Relaxed crystal structures

Ba7PdW8O32 (P1), relaxed in B3LYP:
{"group": "P1", "cell": {"a": 8.181, "b": 13.925, "c": 8.041, "alpha": 74.75, "beta": 89.29, "gamma": 107.22}, "sites": [["Pd", "1a", 0.8367, 0.1216, 0.6387], ["Ba", "1a", 0.5735, 0.3748, 0.6776], ["Ba", "1a", 0.9354, 0.6249, 0.8105], ["Ba", "1a", 0.8105, 0.8698, 0.948], ["Ba", "1a", 0.2038, 0.1256, 0.0619], ["Ba", "1a", 0.0456, 0.3683, 0.1875], ["Ba", "1a", 0.4329, 0.6241, 0.3182], ["Ba", "1a", 0.3272, 0.8811, 0.4405], ["W", "1a", 0.1993, 0.1267, 0.5546], ["W", "1a", 0.0646, 0.3614, 0.6915], ["W", "1a", 0.4349, 0.6217, 0.8165], ["W", "1a", 0.3042, 0.8649, 0.9496], ["W", "1a", 0.6925, 0.125, 0.0352], ["W", "1a", 0.5574, 0.3813, 0.1783], ["W", "1a", 0.9344, 0.6274, 0.3116], ["W", "1a", 0.8225, 0.8952, 0.4439], ["O", "1a", 0.0444, 0.1946, 0.4584], ["O", "1a", 0.2185, 0.3013, 0.7816], ["O", "1a", 0.0211, 0.4376, 0.8218], ["O", "1a", 0.2206, 0.0487, 0.4174], ["O", "1a", 0.3986, 0.2179, 0.5553], ["O", "1a", 0.8621, 0.264, 0.6768], ["O", "1a", 0.1471, 0.4412, 0.4785], ["O", "1a", 0.1255, 0.05, 0.7721], ["O", "1a", 0.3011, 0.6983, 0.7237], ["O", "1a", 0.447, 0.7932, 0.0435], ["O", "1a", 0.2933, 0.9505, 0.0776], ["O", "1a", 0.4489, 0.5451, 0.6728], ["O", "1a", 0.6474, 0.6999, 0.8361], ["O", "1a", 0.0873, 0.7849, 0.9452], ["O", "1a", 0.3864, 0.9352, 0.7348], ["O", "1a", 0.3342, 0.543, 0.0268], ["O", "1a", 0.5579, 0.2046, 0.9615], ["O", "1a", 0.6987, 0.3097, 0.2581], ["O", "1a", 0.5465, 0.4596, 0.3208], ["O", "1a", 0.702, 0.0491, 0.8818], ["O", "1a", 0.9061, 0.2007, 0.0546], ["O", "1a", 0.3439, 0.2988, 0.1697], ["O", "1a", 0.6447, 0.4595, 0.9624], ["O", "1a", 0.6039, 0.0376, 0.2378], ["O", "1a", 0.7953, 0.7029, 0.2286], ["O", "1a", 0.9492, 0.8166, 0.544], ["O", "1a", 0.8131, 0.9803, 0.5807], ["O", "1a", 0.9531, 0.5491, 0.173], ["O", "1a", 0.1452, 0.7049, 0.3359], ["O", "1a", 0.6127, 0.8121, 0.4369], ["O", "1a", 0.913, 0.959, 0.2255], ["O", "1a", 0.8444, 0.548, 0.5249]]}

Ba7ZnW8O32 (P1), no spin, relaxed in B3LYP:
{"group": "P1", "cell": {"a": 8.141, "b": 13.905, "c": 8.037, "alpha": 74.51, "beta": 89.1, "gamma": 106.72}, "sites": [["Zn", "1a", 0.8239, 0.123, 0.6313], ["Ba", "1a", 0.5726, 0.373, 0.6806], ["Ba", "1a", 0.9342, 0.6241, 0.8105], ["Ba", "1a", 0.8123, 0.8694, 0.9429], ["Ba", "1a", 0.2036, 0.1255, 0.0608], ["Ba", "1a", 0.0518, 0.3698, 0.1897], ["Ba", "1a", 0.4339, 0.6246, 0.3185], ["Ba", "1a", 0.3221, 0.881, 0.4402], ["W", "1a", 0.2014, 0.1244, 0.5622], ["W", "1a", 0.0607, 0.3639, 0.6876], ["W", "1a", 0.4342, 0.6217, 0.8167], ["W", "1a", 0.3046, 0.866, 0.9469], ["W", "1a", 0.7011, 0.1252, 0.0364], ["W", "1a", 0.56, 0.3781, 0.1833], ["W", "1a", 0.9342, 0.627, 0.3116], ["W", "1a", 0.8157, 0.8985, 0.4366], ["O", "1a", 0.0513, 0.1977, 0.4831], ["O", "1a", 0.2099, 0.2983, 0.7801], ["O", "1a", 0.0238, 0.4402, 0.8218], ["O", "1a", 0.2165, 0.0501, 0.4162], ["O", "1a", 0.4051, 0.2076, 0.5759], ["O", "1a", 0.8552, 0.2727, 0.6697], ["O", "1a", 0.149, 0.4453, 0.4757], ["O", "1a", 0.1073, 0.0446, 0.7745], ["O", "1a", 0.3004, 0.6996, 0.723], ["O", "1a", 0.4485, 0.7938, 0.0391], ["O", "1a", 0.2924, 0.9498, 0.0775], ["O", "1a", 0.4496, 0.5449, 0.6743], ["O", "1a", 0.6471, 0.6984, 0.8362], ["O", "1a", 0.0887, 0.7861, 0.9408], ["O", "1a", 0.3896, 0.9403, 0.7329], ["O", "1a", 0.3342, 0.5432, 0.028], ["O", "1a", 0.5611, 0.2021, 0.9638], ["O", "1a", 0.7013, 0.3058, 0.267], ["O", "1a", 0.5464, 0.457, 0.3237], ["O", "1a", 0.7326, 0.0571, 0.8774], ["O", "1a", 0.9091, 0.2021, 0.0667], ["O", "1a", 0.3464, 0.2958, 0.1766], ["O", "1a", 0.6473, 0.4556, 0.9666], ["O", "1a", 0.6065, 0.0336, 0.2349], ["O", "1a", 0.7946, 0.7029, 0.2271], ["O", "1a", 0.9438, 0.8229, 0.5477], ["O", "1a", 0.7989, 0.9885, 0.5605], ["O", "1a", 0.9537, 0.549, 0.1728], ["O", "1a", 0.1443, 0.7053, 0.3355], ["O", "1a", 0.6081, 0.8122, 0.4318], ["O", "1a", 0.9126, 0.9586, 0.2183], ["O", "1a", 0.8428, 0.5482, 0.5253]]}

Ba7VW8O32 (P1), relaxed in B3LYP:
{"group": "P1", "cell": {"a": 8.06, "b": 13.835, "c": 8.032, "alpha": 72.82, "beta": 90.32, "gamma": 105.51}, "sites": [["V", "1a", 0.7765, 0.1546, 0.5705], ["Ba", "1a", 0.5666, 0.373, 0.6952], ["Ba", "1a", 0.9301, 0.6273, 0.8116], ["Ba", "1a", 0.8073, 0.8792, 0.9203], ["Ba", "1a", 0.1953, 0.1238, 0.0565], ["Ba", "1a", 0.0614, 0.3729, 0.182], ["Ba", "1a", 0.4428, 0.6268, 0.3173], ["Ba", "1a", 0.3125, 0.8827, 0.4372], ["W", "1a", 0.1893, 0.1281, 0.5601], ["W", "1a", 0.0615, 0.3739, 0.6823], ["W", "1a", 0.4323, 0.6239, 0.8201], ["W", "1a", 0.2994, 0.8679, 0.9415], ["W", "1a", 0.7017, 0.125, 0.0256], ["W", "1a", 0.5699, 0.3521, 0.2189], ["W", "1a", 0.9365, 0.6276, 0.311], ["W", "1a", 0.8034, 0.9052, 0.4212], ["O", "1a", 0.0401, 0.2067, 0.4808], ["O", "1a", 0.2037, 0.299, 0.7813], ["O", "1a", 0.0391, 0.4515, 0.818], ["O", "1a", 0.2039, 0.055, 0.4139], ["O", "1a", 0.396, 0.207, 0.5799], ["O", "1a", 0.8496, 0.2932, 0.6609], ["O", "1a", 0.1576, 0.4538, 0.4703], ["O", "1a", 0.1009, 0.0439, 0.7716], ["O", "1a", 0.293, 0.702, 0.7217], ["O", "1a", 0.4448, 0.7918, 0.0346], ["O", "1a", 0.2877, 0.9491, 0.0744], ["O", "1a", 0.455, 0.5456, 0.6845], ["O", "1a", 0.6449, 0.6988, 0.8396], ["O", "1a", 0.0844, 0.7895, 0.9322], ["O", "1a", 0.3871, 0.9446, 0.7276], ["O", "1a", 0.3404, 0.5438, 0.0342], ["O", "1a", 0.5532, 0.2021, 0.9675], ["O", "1a", 0.7022, 0.2682, 0.328], ["O", "1a", 0.5577, 0.4404, 0.338], ["O", "1a", 0.7334, 0.0726, 0.8491], ["O", "1a", 0.906, 0.2022, 0.0639], ["O", "1a", 0.3525, 0.2864, 0.191], ["O", "1a", 0.6728, 0.428, 1.0075], ["O", "1a", 0.6092, 0.0235, 0.2187], ["O", "1a", 0.794, 0.7043, 0.2176], ["O", "1a", 0.9344, 0.831, 0.5494], ["O", "1a", 0.7829, 0.9992, 0.5313], ["O", "1a", 0.9591, 0.5496, 0.1751], ["O", "1a", 0.1449, 0.7068, 0.3355], ["O", "1a", 0.5994, 0.8124, 0.4268], ["O", "1a", 0.9076, 0.9583, 0.2034], ["O", "1a", 0.8425, 0.5499, 0.5263]]}

Ba7ZnW8O32 (P1), relaxed in r2SCAN:
{"group": "P1", "cell": {"a": 7.943, "b": 13.916, "c": 7.92, "alpha": 71.39, "beta": 90.78, "gamma": 106.22}, "sites": [["Zn", "1a", 0.7756, 0.1784, 0.5808], ["Ba", "1a", 0.5627, 0.3752, 0.7058], ["Ba", "1a", 0.9316, 0.6271, 0.815], ["Ba", "1a", 0.8005, 0.8808, 0.9113], ["Ba", "1a", 0.189, 0.1208, 0.0575], ["Ba", "1a", 0.0542, 0.3726, 0.1872], ["Ba", "1a", 0.4466, 0.626, 0.3118], ["Ba", "1a", 0.3255, 0.881, 0.434], ["W", "1a", 0.1796, 0.1269, 0.5563], ["W", "1a", 0.0675, 0.3827, 0.6891], ["W", "1a", 0.4318, 0.6231, 0.8193], ["W", "1a", 0.301, 0.8711, 0.9353], ["W", "1a", 0.6998, 0.1262, 0.0215], ["W", "1a", 0.5583, 0.3424, 0.2407], ["W", "1a", 0.9444, 0.6279, 0.3117], ["W", "1a", 0.8154, 0.879, 0.4173], ["O", "1a", 0.0183, 0.1992, 0.4827], ["O", "1a", 0.2039, 0.3022, 0.7873], ["O", "1a", 0.0579, 0.4614, 0.8247], ["O", "1a", 0.2019, 0.0532, 0.4152], ["O", "1a", 0.3851, 0.215, 0.5704], ["O", "1a", 0.8477, 0.3039, 0.6757], ["O", "1a", 0.1611, 0.4576, 0.4681], ["O", "1a", 0.1018, 0.0422, 0.7763], ["O", "1a", 0.2916, 0.7021, 0.7208], ["O", "1a", 0.4457, 0.7925, 0.0272], ["O", "1a", 0.2959, 0.9515, 0.0698], ["O", "1a", 0.4537, 0.5439, 0.6866], ["O", "1a", 0.6483, 0.6996, 0.8355], ["O", "1a", 0.0819, 0.7937, 0.9228], ["O", "1a", 0.3946, 0.9503, 0.7177], ["O", "1a", 0.3429, 0.5416, 0.0401], ["O", "1a", 0.5458, 0.2007, 0.9795], ["O", "1a", 0.6925, 0.2577, 0.3582], ["O", "1a", 0.5532, 0.4362, 0.3461], ["O", "1a", 0.7283, 0.0825, 0.8309], ["O", "1a", 0.9055, 0.2043, 0.0626], ["O", "1a", 0.3381, 0.283, 0.1986], ["O", "1a", 0.6754, 0.4162, 1.0288], ["O", "1a", 0.617, 0.0187, 0.2163], ["O", "1a", 0.8003, 0.7046, 0.2152], ["O", "1a", 0.954, 0.8004, 0.5249], ["O", "1a", 0.8054, 0.9606, 0.5465], ["O", "1a", 0.961, 0.5496, 0.1765], ["O", "1a", 0.16, 0.7066, 0.327], ["O", "1a", 0.5983, 0.7943, 0.4216], ["O", "1a", 0.9118, 0.9513, 0.1924], ["O", "1a", 0.8498, 0.546, 0.5326]]}

Ba7VW8O32 (P1), relaxed in r2SCAN:
{"group": "P1", "cell": {"a": 7.934, "b": 13.617, "c": 7.926, "alpha": 72.4, "beta": 90.36, "gamma": 105.53}, "sites": [["V", "1a", 0.7721, 0.1536, 0.5731], ["Ba", "1a", 0.5684, 0.3727, 0.701], ["Ba", "1a", 0.931, 0.6283, 0.8097], ["Ba", "1a", 0.8107, 0.8802, 0.9145], ["Ba", "1a", 0.1964, 0.1239, 0.0572], ["Ba", "1a", 0.0591, 0.3725, 0.1833], ["Ba", "1a", 0.4465, 0.6268, 0.3197], ["Ba", "1a", 0.3111, 0.8827, 0.4381], ["W", "1a", 0.1933, 0.13, 0.5612], ["W", "1a", 0.0607, 0.3733, 0.6815], ["W", "1a", 0.432, 0.6241, 0.8228], ["W", "1a", 0.3071, 0.8709, 0.9381], ["W", "1a", 0.7042, 0.1223, 0.0341], ["W", "1a", 0.5696, 0.3488, 0.2252], ["W", "1a", 0.9401, 0.6284, 0.3094], ["W", "1a", 0.8032, 0.907, 0.4215], ["O", "1a", 0.0401, 0.2096, 0.4885], ["O", "1a", 0.2065, 0.2971, 0.7786], ["O", "1a", 0.0417, 0.4521, 0.8188], ["O", "1a", 0.1991, 0.0547, 0.4141], ["O", "1a", 0.4072, 0.2083, 0.5765], ["O", "1a", 0.844, 0.2916, 0.6643], ["O", "1a", 0.1555, 0.456, 0.4659], ["O", "1a", 0.1081, 0.0428, 0.7763], ["O", "1a", 0.2913, 0.7047, 0.7244], ["O", "1a", 0.4517, 0.7912, 0.0305], ["O", "1a", 0.3025, 0.953, 0.0743], ["O", "1a", 0.4517, 0.5439, 0.6868], ["O", "1a", 0.6487, 0.6985, 0.8413], ["O", "1a", 0.088, 0.7918, 0.9323], ["O", "1a", 0.3974, 0.9507, 0.7214], ["O", "1a", 0.3407, 0.5423, 0.0404], ["O", "1a", 0.5531, 0.2005, 0.9806], ["O", "1a", 0.7046, 0.2628, 0.3329], ["O", "1a", 0.5626, 0.4407, 0.3417], ["O", "1a", 0.7333, 0.0713, 0.8532], ["O", "1a", 0.9116, 0.2031, 0.0654], ["O", "1a", 0.3471, 0.2844, 0.1979], ["O", "1a", 0.6748, 0.4261, 1.0107], ["O", "1a", 0.6175, 0.0183, 0.2338], ["O", "1a", 0.7973, 0.7078, 0.2165], ["O", "1a", 0.9366, 0.8323, 0.5535], ["O", "1a", 0.7855, 1.0016, 0.5362], ["O", "1a", 0.9605, 0.5504, 0.1701], ["O", "1a", 0.1519, 0.7082, 0.3344], ["O", "1a", 0.5987, 0.8089, 0.4345], ["O", "1a", 0.9112, 0.9581, 0.201], ["O", "1a", 0.8437, 0.5485, 0.5274]]}

KBa7W8O32 (P1), relaxed in B3LYP:
{"group": "P1", "cell": {"a": 8.164, "b": 14.114, "c": 8.056, "alpha": 72.84, "beta": 89.37, "gamma": 106.72}, "sites": [["K", "1a", 0.6785, 0.1199, 0.5493], ["Ba", "1a", 0.5615, 0.3759, 0.6816], ["Ba", "1a", 0.9364, 0.6266, 0.8148], ["Ba", "1a", 0.8102, 0.877, 0.926], ["Ba", "1a", 0.1904, 0.1192, 0.0649], ["Ba", "1a", 0.0629, 0.3751, 0.2033], ["Ba", "1a", 0.4389, 0.6268, 0.3113], ["Ba", "1a", 0.3186, 0.8771, 0.4391], ["W", "1a", 0.1861, 0.126, 0.5581], ["W", "1a", 0.068, 0.3701, 0.7181], ["W", "1a", 0.4351, 0.6234, 0.8132], ["W", "1a", 0.3087, 0.8713, 0.9399], ["W", "1a", 0.6827, 0.1301, 0.0301], ["W", "1a", 0.5619, 0.3764, 0.1865], ["W", "1a", 0.9386, 0.6259, 0.3157], ["W", "1a", 0.8134, 0.8724, 0.4302], ["O", "1a", 0.0504, 0.2027, 0.4651], ["O", "1a", 0.2196, 0.3049, 0.7992], ["O", "1a", 0.0562, 0.4545, 0.8396], ["O", "1a", 0.2077, 0.0493, 0.421], ["O", "1a", 0.3917, 0.2084, 0.5728], ["O", "1a", 0.8511, 0.2771, 0.7417], ["O", "1a", 0.1335, 0.4408, 0.4947], ["O", "1a", 0.0937, 0.0484, 0.7763], ["O", "1a", 0.3008, 0.7012, 0.7211], ["O", "1a", 0.4468, 0.7949, 0.0295], ["O", "1a", 0.2982, 0.95, 0.0762], ["O", "1a", 0.4458, 0.5457, 0.6753], ["O", "1a", 0.6482, 0.7002, 0.8247], ["O", "1a", 0.0948, 0.7941, 0.9291], ["O", "1a", 0.3964, 0.9472, 0.7231], ["O", "1a", 0.3436, 0.5465, 0.0311], ["O", "1a", 0.5304, 0.1961, 0.9517], ["O", "1a", 0.7026, 0.3028, 0.2744], ["O", "1a", 0.5426, 0.4528, 0.3246], ["O", "1a", 0.695, 0.0456, 0.9117], ["O", "1a", 0.9048, 0.219, 0.0332], ["O", "1a", 0.3522, 0.2967, 0.1715], ["O", "1a", 0.6539, 0.4548, 0.9689], ["O", "1a", 0.6093, 0.0554, 0.2482], ["O", "1a", 0.8016, 0.7017, 0.2217], ["O", "1a", 0.9496, 0.7956, 0.5246], ["O", "1a", 0.7977, 0.9484, 0.5661], ["O", "1a", 0.9558, 0.5479, 0.1813], ["O", "1a", 0.1515, 0.7015, 0.3318], ["O", "1a", 0.5989, 0.7966, 0.4164], ["O", "1a", 0.9064, 0.9524, 0.2135], ["O", "1a", 0.8447, 0.5459, 0.5319]]}

Ba7YW8O32 (C2), relaxed in B3LYP:
{"group": "C2", "cell": {"a": 11.285, "b": 25.295, "c": 7.948, "beta": 134.71}, "sites": [["Ba", "2a", 0, 0, 0], ["Ba", "2a", 0, 0.4989, 0], ["Ba", "2b", 0, 0.249, 0.5], ["Ba", "4c", 0.2442, 0.628, 0.4848], ["Ba", "4c", 0.2466, 0.8707, 0.9985], ["Y", "2b", 0, 0.751, 0.5], ["W", "2a", 0, 0.2505, 0], ["W", "2a", 0, 0.7498, 0], ["W", "2b", 0, 0.4989, 0.5], ["W", "2b", 0, 0.9994, 0.5], ["W", "4c", 0.2415, 0.8677, 0.501], ["W", "4c", 0.2443, 0.6308, 0.9791], ["O", "4c", 0.0368, 0.2913, 0.8591], ["O", "4c", 0.0473, 0.7783, 0.8324], ["O", "4c", 0.0569, 0.5376, 0.378], ["O", "4c", 0.059, 0.0392, 0.3833], ["O", "4c", 0.0683, 0.6701, 0.737], ["O", "4c", 0.071, 0.167, 0.785], ["O", "4c", 0.0722, 0.9099, 0.2779], ["O", "4c", 0.0839, 0.4068, 0.2663], ["O", "4c", 0.1756, 0.4594, 0.7325], ["O", "4c", 0.1767, 0.9608, 0.7364], ["O", "4c", 0.1798, 0.8265, 0.6162], ["O", "4c", 0.1849, 0.5921, 0.0972], ["O", "4c", 0.1901, 0.2147, 0.2323], ["O", "4c", 0.19, 0.7128, 0.2344], ["O", "4c", 0.2013, 0.088, 0.1356], ["O", "4c", 0.2072, 0.3327, 0.6352]]}

RbBa7W8O32 (P1), relaxed in B3LYP:
{"group": "P1", "cell": {"a": 8.095, "b": 14.177, "c": 8.122, "alpha": 73.49, "beta": 90.76, "gamma": 107.14}, "sites": [["Rb", "1a", 0.6883, 0.1297, 0.5408], ["Ba", "1a", 0.5616, 0.3749, 0.6776], ["Ba", "1a", 0.935, 0.6228, 0.8159], ["Ba", "1a", 0.8174, 0.8778, 0.9206], ["Ba", "1a", 0.1829, 0.1264, 0.0651], ["Ba", "1a", 0.0592, 0.3735, 0.1959], ["Ba", "1a", 0.4382, 0.6228, 0.3144], ["Ba", "1a", 0.3066, 0.8678, 0.4583], ["W", "1a", 0.1909, 0.1247, 0.5609], ["W", "1a", 0.0654, 0.3792, 0.6917], ["W", "1a", 0.4349, 0.6214, 0.8165], ["W", "1a", 0.3246, 0.8783, 0.9465], ["W", "1a", 0.6774, 0.1195, 0.0396], ["W", "1a", 0.5609, 0.3813, 0.1754], ["W", "1a", 0.9405, 0.6276, 0.3118], ["W", "1a", 0.8123, 0.8692, 0.43], ["O", "1a", 0.0581, 0.2012, 0.4611], ["O", "1a", 0.195, 0.299, 0.7897], ["O", "1a", 0.0521, 0.457, 0.828], ["O", "1a", 0.213, 0.0476, 0.4258], ["O", "1a", 0.3989, 0.2079, 0.5743], ["O", "1a", 0.8506, 0.3035, 0.6804], ["O", "1a", 0.1563, 0.4518, 0.4763], ["O", "1a", 0.1034, 0.0478, 0.7772], ["O", "1a", 0.2978, 0.6992, 0.7295], ["O", "1a", 0.4571, 0.7998, 0.036], ["O", "1a", 0.3315, 0.9653, 0.0813], ["O", "1a", 0.4473, 0.5467, 0.6757], ["O", "1a", 0.6492, 0.7004, 0.8304], ["O", "1a", 0.1073, 0.8037, 0.9391], ["O", "1a", 0.407, 0.9447, 0.7324], ["O", "1a", 0.3463, 0.5456, 0.0299], ["O", "1a", 0.5461, 0.1988, 0.9514], ["O", "1a", 0.7016, 0.3072, 0.2579], ["O", "1a", 0.5467, 0.4545, 0.3192], ["O", "1a", 0.7119, 0.0501, 0.9022], ["O", "1a", 0.8814, 0.1897, 0.0909], ["O", "1a", 0.3484, 0.3007, 0.1594], ["O", "1a", 0.65, 0.4596, 0.9625], ["O", "1a", 0.5636, 0.0252, 0.2442], ["O", "1a", 0.8047, 0.7043, 0.217], ["O", "1a", 0.9492, 0.7937, 0.5317], ["O", "1a", 0.7987, 0.948, 0.5603], ["O", "1a", 0.9565, 0.5508, 0.1755], ["O", "1a", 0.1558, 0.7046, 0.3294], ["O", "1a", 0.5952, 0.7926, 0.4198], ["O", "1a", 0.905, 0.9458, 0.2167], ["O", "1a", 0.8469, 0.5508, 0.5233]]}

Ba9CaW10O40 (I-4), no spin, relaxed in B3LYP:
{"group": "I-4", "cell": {"a": 12.686, "c": 12.777}, "sites": [["Ca", "2a", 0, 0, 0], ["Ba", "8g", 0.404, 0.7989, 0.0005], ["Ba", "2c", 0, 0.5, 0.25], ["Ba", "8g", 0.1007, 0.1992, 0.7525], ["W", "2b", 0, 0, 0.5], ["W", "8g", 0.4024, 0.7945, 0.4982], ["W", "2d", 0, 0.5, 0.75], ["W", "8g", 0.1001, 0.1964, 0.2414], ["O", "8g", -0.0013, 0.883, 0.5775], ["O", "8g", 0.4082, 0.6739, 0.5711], ["O", "8g", 0.8053, 0.4814, 0.58], ["O", "8g", 0.2072, 0.2845, 0.5781], ["O", "8g", 0.6036, 0.0912, 0.5796], ["O", "8g", 0.0975, 0.3164, 0.1683], ["O", "8g", 0.4946, 0.1168, 0.1721], ["O", "8g", 0.9016, 0.9196, 0.161], ["O", "8g", 0.3046, 0.7168, 0.1802], ["O", "8g", 0.6953, 0.5146, 0.1778]]}
